Relaxed point defects in CaAl2Ge2 (P-3m1)

Each is one defect in a periodic cell, named by the atoms that it adds and removes. Nearby atoms may have rearranged, and its site needn't be the most stable one. Unless it was free, the lattice is the bulk crystal's, which may come from another functional.

One Ca vacancy (Al20Ca9Ge20), relaxed in r2SCAN:
49
Lattice="6.2543 3.6109 7.149 -4.1695 -7.2218 7.149 6.2543 -10.8327 7.149" pbc="T T T"
Al 2.06 -1.184 2.632
Al 2.08 -6.022 4.491
Al -0.002 -2.425 4.466
Ge 0.001 -4.828 5.309
Ge 4.174 -4.819 5.277
Ge 2.078 -1.197 5.277
Ca 4.178 -7.25 7.147
Ca 6.254 -3.611 7.149
Ca -0.023 -7.23 7.158
Ca 2.089 -3.61 7.162
Ca 4.175 0.028 7.156
Ge 0.007 -9.622 9.029
Ge 4.185 -9.634 8.998
Ge -2.105 -6.032 8.971
Ge 2.083 -6.018 9.03
Ge 6.265 -6.024 8.986
Ge 4.173 -2.404 9.03
Ge 6.254 1.222 9.001
Al 4.19 -12.019 9.771
Al 2.11 -8.424 9.834
Al 6.262 -8.448 9.773
Al -0.026 -4.829 9.847
Al 4.183 -4.822 9.835
Al 8.348 -4.822 9.805
Al 6.248 -1.18 9.83
Al 2.091 -13.263 11.617
Al -0.009 -9.622 11.642
Al 4.156 -9.622 11.612
Al 8.365 -9.615 11.601
Al 6.229 -6.02 11.613
Al 2.077 -5.995 11.674
Al 4.149 -2.424 11.676
Ge 2.086 -15.665 12.446
Ge 4.166 -12.04 12.417
Ge 6.256 -8.426 12.417
Ge 4.154 -4.809 12.449
Ge 8.332 -4.822 12.418
Ge 2.074 -8.419 12.461
Ge 10.444 -8.411 12.476
Ca 4.165 -14.472 14.291
Ca 6.25 -10.834 14.285
Ca 4.161 -7.194 14.3
Ca 8.363 -7.214 14.289
Ge 8.338 -9.616 16.138
Ge 6.261 -13.247 16.17
Ge 4.165 -9.625 16.171
Al 8.341 -12.018 16.981
Al 6.259 -8.422 16.956
Al 6.279 -13.26 18.815

One Al vacancy (Al19Ca10Ge20), relaxed in r2SCAN:
49
Lattice="6.2543 3.6109 7.149 -4.1695 -7.2218 7.149 6.2543 -10.8327 7.149" pbc="T T T"
Al 2.089 -1.149 2.656
Al 2.084 -6.03 4.5
Al -0.001 -2.396 4.491
Ge -0.005 -4.815 5.285
Ge 4.174 -4.817 5.282
Ge 2.082 -1.178 5.273
Ca 2.084 -3.608 7.149
Ca 4.17 0.012 7.128
Ca 6.256 -10.819 7.15
Ca -0.005 -7.229 7.167
Ca 4.191 -7.244 7.157
Ge -0.001 -9.629 9.036
Ge 4.251 -9.588 9.036
Ge 6.26 -6.108 9.03
Ge -2.158 -5.975 9.027
Ge 2.104 -6.023 9.02
Ge 4.174 -2.404 9.011
Ge 6.254 1.21 9.026
Al 4.161 -11.99 9.803
Al 2.128 -8.456 9.8
Al -0.028 -4.857 9.793
Al 4.224 -4.833 9.8
Al 8.298 -4.837 9.805
Al 6.256 -1.199 9.816
Al 2.097 -13.24 11.636
Al 0.001 -9.617 11.643
Al 4.261 -9.575 11.574
Al 8.255 -9.575 11.567
Al 6.256 -6.113 11.571
Al 2.09 -6.02 11.629
Al 4.17 -2.42 11.627
Ge 2.082 -15.656 12.41
Ge 4.172 -12.015 12.424
Ge 2.108 -8.436 12.423
Ge 10.409 -8.437 12.414
Ge 4.188 -4.826 12.419
Ge 8.32 -4.829 12.429
Ge 6.262 -8.42 12.547
Ca 4.148 -14.456 14.305
Ca 2.098 -10.838 14.308
Ca 6.25 -10.828 14.313
Ca 4.175 -7.218 14.308
Ca 8.348 -7.225 14.332
Ge 6.244 -13.251 16.166
Ge 4.173 -9.628 16.183
Ge 8.343 -9.639 16.175
Al 8.333 -12.049 16.96
Al 6.262 -8.427 16.963
Al 6.239 -13.252 18.778

One Ge vacancy (Al20Ca10Ge19), relaxed in r2SCAN:
49
Lattice="6.2543 3.6109 7.149 -4.1695 -7.2218 7.149 6.2543 -10.8327 7.149" pbc="T T T"
Al 2.077 -1.196 2.678
Al 2.086 -6.011 4.497
Al -0.009 -2.419 4.494
Ge -0.002 -4.826 5.285
Ge 4.167 -4.812 5.292
Ge 2.059 -1.191 5.28
Ca 6.251 -10.82 7.165
Ca 0.001 -7.235 7.162
Ca 4.179 -7.219 7.169
Ca 2.079 -3.614 7.164
Ca 6.256 -3.607 7.162
Ca 4.153 0.008 7.16
Ge -0.001 -9.641 9.023
Ge 2.071 -6.02 9.04
Ge 4.171 -2.419 9.031
Ge 6.248 1.206 9.032
Ge 4.219 -9.6 9.072
Ge 6.25 -6.072 9.088
Ge -2.121 -5.99 9.058
Al 4.167 -12.03 9.826
Al 2.087 -8.429 9.833
Al -0.009 -4.808 9.832
Al 4.159 -4.825 9.843
Al 8.338 -4.822 9.832
Al 6.249 -1.207 9.812
Al 6.258 -8.437 10.095
Al 2.076 -13.229 11.635
Al -0.009 -9.628 11.64
Al 2.062 -6.012 11.645
Al 4.17 -2.41 11.638
Al 4.19 -9.6 11.681
Al 8.308 -9.6 11.658
Al 6.253 -6.043 11.679
Ge 2.091 -15.639 12.42
Ge 4.173 -12.033 12.433
Ge 2.076 -8.416 12.436
Ge 10.401 -8.4 12.446
Ge 8.351 -4.82 12.442
Ge 4.149 -4.833 12.451
Ca 4.162 -14.447 14.31
Ca 6.245 -10.874 14.314
Ca 4.119 -7.203 14.318
Ca 8.388 -7.18 14.334
Ge 6.252 -13.236 16.175
Ge 4.171 -9.632 16.166
Ge 8.326 -9.612 16.158
Al 8.339 -12.035 16.958
Al 6.247 -8.432 16.974
Al 6.264 -13.227 18.79
